Relaxed structures: Pm-3m BaNbO3(110) on Cc BiScO3(010)

4 cells of BaNbO3(110) on 1 of BiScO3(010), with [1-1-2] along [100]; the film is strained by +1.2% and −1.7% in the plane and +0.2% along its normal. The learned potential PET-MAD placed the film on the substrate, for up to three pairs of terminations. DFT then relaxed up to 6 Å on each side of the interface, with the rest of the substrate held and the rest of the film rigid, and the same atoms of each slab alone.

The interface (16 Ba, 28 Bi, 16 Nb, 132 O and 28 Sc atoms), relaxed in r2SCAN+rVV10:
220
Lattice="9.8554 0 0 3.1643 9.5394 0 0 0 44.8" pbc="T T F"
O 7.744 7.409 6.575
O 2.59 7.514 6.625
O 6.696 0.191 6.91
O 5.26 9.184 6.939
O 3.398 2.335 7.371
Bi 7.872 9.281 7.423
Bi 4.428 7.354 7.463
O 6.529 4.521 7.623
Sc 11.245 8.618 7.763
Sc 7.896 6.057 7.95
Sc 1.803 1.287 8.022
Sc 4.739 3.571 8.089
Bi 7.828 2.641 8.166
O 9.546 0.689 8.264
Bi 11.278 4.926 8.287
O 10.018 6.947 8.361
O 9.033 4.473 8.766
O 3.651 4.884 9.101
O 5.853 2.31 9.166
O 1.302 2.957 9.282
O 3.156 7.679 9.355
O 7.553 7.339 9.516
O 2.153 0.262 9.733
O 10.587 9.199 9.781
Bi 9.796 0.09 10.325
O 8.321 2.323 10.329
O 11.109 5.437 10.408
Bi 9.661 7.333 10.473
Sc 9.81 3.663 10.737
Sc 6.537 1.275 10.829
Sc 3.261 6.061 10.774
Sc 6.406 8.463 10.86
Bi 3.117 2.504 11.104
O 4.633 0.48 11.216
Bi 6.526 4.78 11.202
O 5.16 6.797 11.252
O 1.119 2.531 12.041
O 3.684 4.45 12.03
O 8.568 4.82 12.008
O 6.078 2.873 12.085
O 7.661 7.643 12.418
O 6.986 0.05 12.495
O 2.702 7.301 12.462
O 5.266 9.22 12.473
Bi 4.948 0.025 13.349
O 3.53 2.054 13.3
O 6.171 5.288 13.303
Bi 4.718 7.301 13.366
Sc 1.598 1.283 13.708
Sc 4.845 3.665 13.67
Sc 8.108 6.053 13.691
Sc 11.355 8.434 13.728
Bi 8.063 2.531 14.033
O 9.517 0.518 14.096
Bi 1.602 4.795 14.05
O 10.04 6.824 14.099
O 6.047 2.531 14.937
O 8.611 4.45 14.926
O 3.641 4.82 14.904
O 1.151 2.873 14.981
O 2.733 7.643 15.314
O 2.059 0.05 15.391
O 7.629 7.301 15.358
O 10.193 9.22 15.369
Bi 0.02 0.025 16.244
O 8.457 2.054 16.195
O 11.099 5.288 16.198
Bi 9.646 7.301 16.261
Sc 6.526 1.283 16.604
Sc 9.773 3.665 16.566
Sc 3.18 6.053 16.587
Sc 6.427 8.434 16.624
Bi 3.136 2.531 16.929
Bi 6.53 4.795 16.946
O 4.589 0.518 16.992
O 5.112 6.824 16.995
O 1.119 2.531 17.833
O 3.684 4.45 17.821
O 8.568 4.82 17.799
O 6.078 2.873 17.876
O 7.661 7.643 18.209
O 6.986 0.05 18.287
O 2.702 7.301 18.253
O 5.266 9.22 18.265
Bi 4.948 0.025 19.14
O 3.53 2.054 19.091
O 6.171 5.288 19.094
Bi 4.718 7.301 19.157
Sc 1.598 1.283 19.499
Sc 4.845 3.665 19.462
Sc 8.108 6.053 19.482
Sc 11.355 8.434 19.52
Bi 8.063 2.531 19.825
Bi 1.602 4.795 19.841
O 9.517 0.518 19.888
O 10.04 6.824 19.89
O 6.047 2.531 20.728
O 8.611 4.45 20.717
O 3.641 4.82 20.695
O 1.151 2.873 20.772
O 7.604 7.282 21.097
O 2.752 7.664 21.069
O 10.329 9.246 21.189
O 2.068 0.173 21.282
O 11.074 5.288 21.94
Bi 9.793 0.062 22.028
O 8.459 2.062 21.995
Bi 9.602 7.375 22.008
Sc 9.784 3.692 22.335
Sc 6.48 1.308 22.39
Sc 3.167 6.144 22.386
Sc 6.307 8.314 22.387
Bi 3.097 2.554 22.563
O 5.078 6.714 22.554
O 8.057 9.53 22.694
Bi 6.557 4.895 22.874
O 1.199 2.531 23.544
O 5.929 2.934 23.596
O 3.432 4.486 23.754
O 8.701 4.687 23.753
O 12.16 7.105 23.993
O 7.272 7.272 24.028
O 7.181 0.413 24.163
O 5.598 9.216 24.237
O 3.792 1.775 24.463
Bi 7.937 9.334 24.855
O 6.204 5.121 25.094
Sc 8.283 5.947 25.25
Sc 11.369 8.399 25.24
O 9.633 0.503 25.319
Sc 1.735 1.408 25.274
Sc 4.672 3.488 25.255
Bi 8.105 1.968 25.386
Bi 1.985 5.074 25.363
Bi 5.323 7.286 25.422
O 9.591 7.441 25.512
O 2.647 3.172 25.989
O 3.757 5.361 26.721
O 7.318 0.591 26.902
O 10.075 2.69 26.918
O 2.236 0.389 27.034
O 5.464 2.706 26.963
O 11.991 7.564 27.029
O 8.603 5.154 27.082
Ba 6.218 5.047 28.222
Ba 9.535 7.494 28.203
O 4.73 0.275 28.334
Ba 9.634 0.333 28.254
Nb 6.27 1.54 28.334
Nb 9.531 3.891 28.263
O 11.19 5.084 28.272
Nb 2.954 6.35 28.32
Nb 6.173 8.736 28.333
Ba 2.985 2.712 28.375
O 4.572 7.51 28.432
O 7.845 2.808 28.497
O 3.788 5.098 29.734
O 7.063 7.456 29.694
O 2.259 0.322 29.832
O 7.136 0.333 29.76
O 5.423 2.672 29.8
O 10.39 2.726 29.762
O 8.765 5.104 29.825
O 11.965 7.452 29.806
Ba 4.675 0.328 31.223
O 9.593 0.335 31.219
Nb 1.361 1.536 31.235
Ba 7.927 2.735 31.211
Nb 4.614 3.921 31.23
O 6.249 5.109 31.199
Ba 11.164 5.11 31.198
Nb 7.88 6.301 31.2
Ba 4.58 7.488 31.224
O 9.493 7.506 31.227
Nb 11.126 8.69 31.22
O 2.981 2.741 31.26
O 2.197 0.346 32.659
O 7.124 0.346 32.659
O 5.452 2.731 32.659
O 10.379 2.731 32.659
O 3.779 5.116 32.659
O 8.707 5.116 32.659
O 7.034 7.501 32.659
O 11.961 7.501 32.659
O 4.661 0.345 34.117
Ba 9.607 0.326 34.125
Nb 6.288 1.537 34.121
Ba 3.007 2.71 34.125
O 7.916 2.73 34.117
Nb 9.543 3.921 34.121
Ba 6.262 5.095 34.125
O 11.171 5.114 34.117
Nb 2.942 6.306 34.121
O 4.57 7.499 34.117
Ba 9.517 7.48 34.125
Nb 6.197 8.691 34.121
O 7.173 0.292 35.457
O 10.428 2.677 35.457
O 3.827 5.062 35.457
O 7.082 7.446 35.457
O 2.226 0.295 35.597
O 5.481 2.68 35.597
O 8.736 5.065 35.597
O 11.991 7.45 35.597
O 9.6 0.328 36.992
Nb 1.23 1.692 37.029
O 3 2.713 36.992
Nb 4.485 4.077 37.029
O 6.255 5.098 36.992
Nb 7.74 6.462 37.029
O 9.51 7.483 36.992
Nb 10.995 8.846 37.029
Ba 4.579 0.397 37.15
Ba 7.834 2.782 37.15
Ba 11.088 5.167 37.15
Ba 4.488 7.552 37.15
O 7.04 0.424 38.233
O 10.295 2.809 38.233
O 3.695 5.194 38.233
O 6.95 7.579 38.233

The strained slab of Pm-3m BaNbO3(110) alone (16 Ba, 16 Nb and 48 O atoms), relaxed in r2SCAN+rVV10:
80
Lattice="9.8554 0 0 3.1643 9.5394 0 0 0 25.6" pbc="T T F"
O 2.053 0.459 7.253
O 5.308 2.843 7.254
O 8.562 5.228 7.253
O 11.818 7.612 7.254
Ba 9.445 0.425 8.315
Ba 2.844 2.809 8.315
Ba 6.099 5.194 8.315
Ba 9.354 7.579 8.315
Nb 6.086 1.699 8.437
Nb 9.34 4.085 8.437
Nb 2.74 6.469 8.437
Nb 5.995 8.855 8.437
O 4.646 0.309 8.46
O 7.901 2.695 8.46
O 11.155 5.079 8.46
O 4.556 7.464 8.46
O 7.101 0.298 9.864
O 10.357 2.682 9.864
O 3.756 5.067 9.864
O 7.011 7.451 9.864
O 2.218 0.286 10.027
O 5.473 2.671 10.028
O 8.728 5.056 10.027
O 11.982 7.441 10.028
O 9.536 0.365 11.324
Nb 1.303 1.566 11.327
O 2.936 2.749 11.324
Nb 4.558 3.951 11.327
O 6.191 5.134 11.324
Nb 7.813 6.336 11.327
O 9.445 7.519 11.324
Nb 11.068 8.72 11.327
Ba 4.618 0.349 11.35
Ba 7.873 2.734 11.35
Ba 11.128 5.119 11.35
Ba 4.528 7.503 11.35
O 2.138 0.375 12.791
O 7.066 0.375 12.791
O 5.393 2.76 12.791
O 10.32 2.76 12.791
O 3.72 5.145 12.791
O 8.648 5.145 12.791
O 6.975 7.53 12.791
O 11.903 7.53 12.791
O 4.602 0.373 14.25
O 7.857 2.758 14.25
O 11.112 5.143 14.25
O 4.511 7.528 14.25
Ba 9.549 0.354 14.257
Nb 6.229 1.565 14.254
Ba 2.948 2.739 14.257
Nb 9.484 3.95 14.254
Ba 6.203 5.124 14.257
Nb 2.883 6.335 14.254
Ba 9.458 7.509 14.257
Nb 6.138 8.72 14.254
O 7.114 0.321 15.589
O 10.369 2.706 15.589
O 3.768 5.09 15.589
O 7.023 7.475 15.589
O 2.167 0.324 15.729
O 5.422 2.709 15.729
O 8.677 5.094 15.729
O 11.932 7.479 15.729
O 9.541 0.357 17.124
O 2.941 2.742 17.124
O 6.196 5.127 17.124
O 9.451 7.511 17.124
Nb 1.171 1.721 17.162
Nb 4.426 4.105 17.162
Nb 7.681 6.49 17.162
Nb 10.936 8.875 17.162
Ba 4.52 0.426 17.282
Ba 7.775 2.811 17.282
Ba 11.03 5.196 17.282
Ba 4.429 7.58 17.282
O 6.981 0.453 18.365
O 10.236 2.838 18.365
O 3.636 5.223 18.365
O 6.891 7.608 18.365
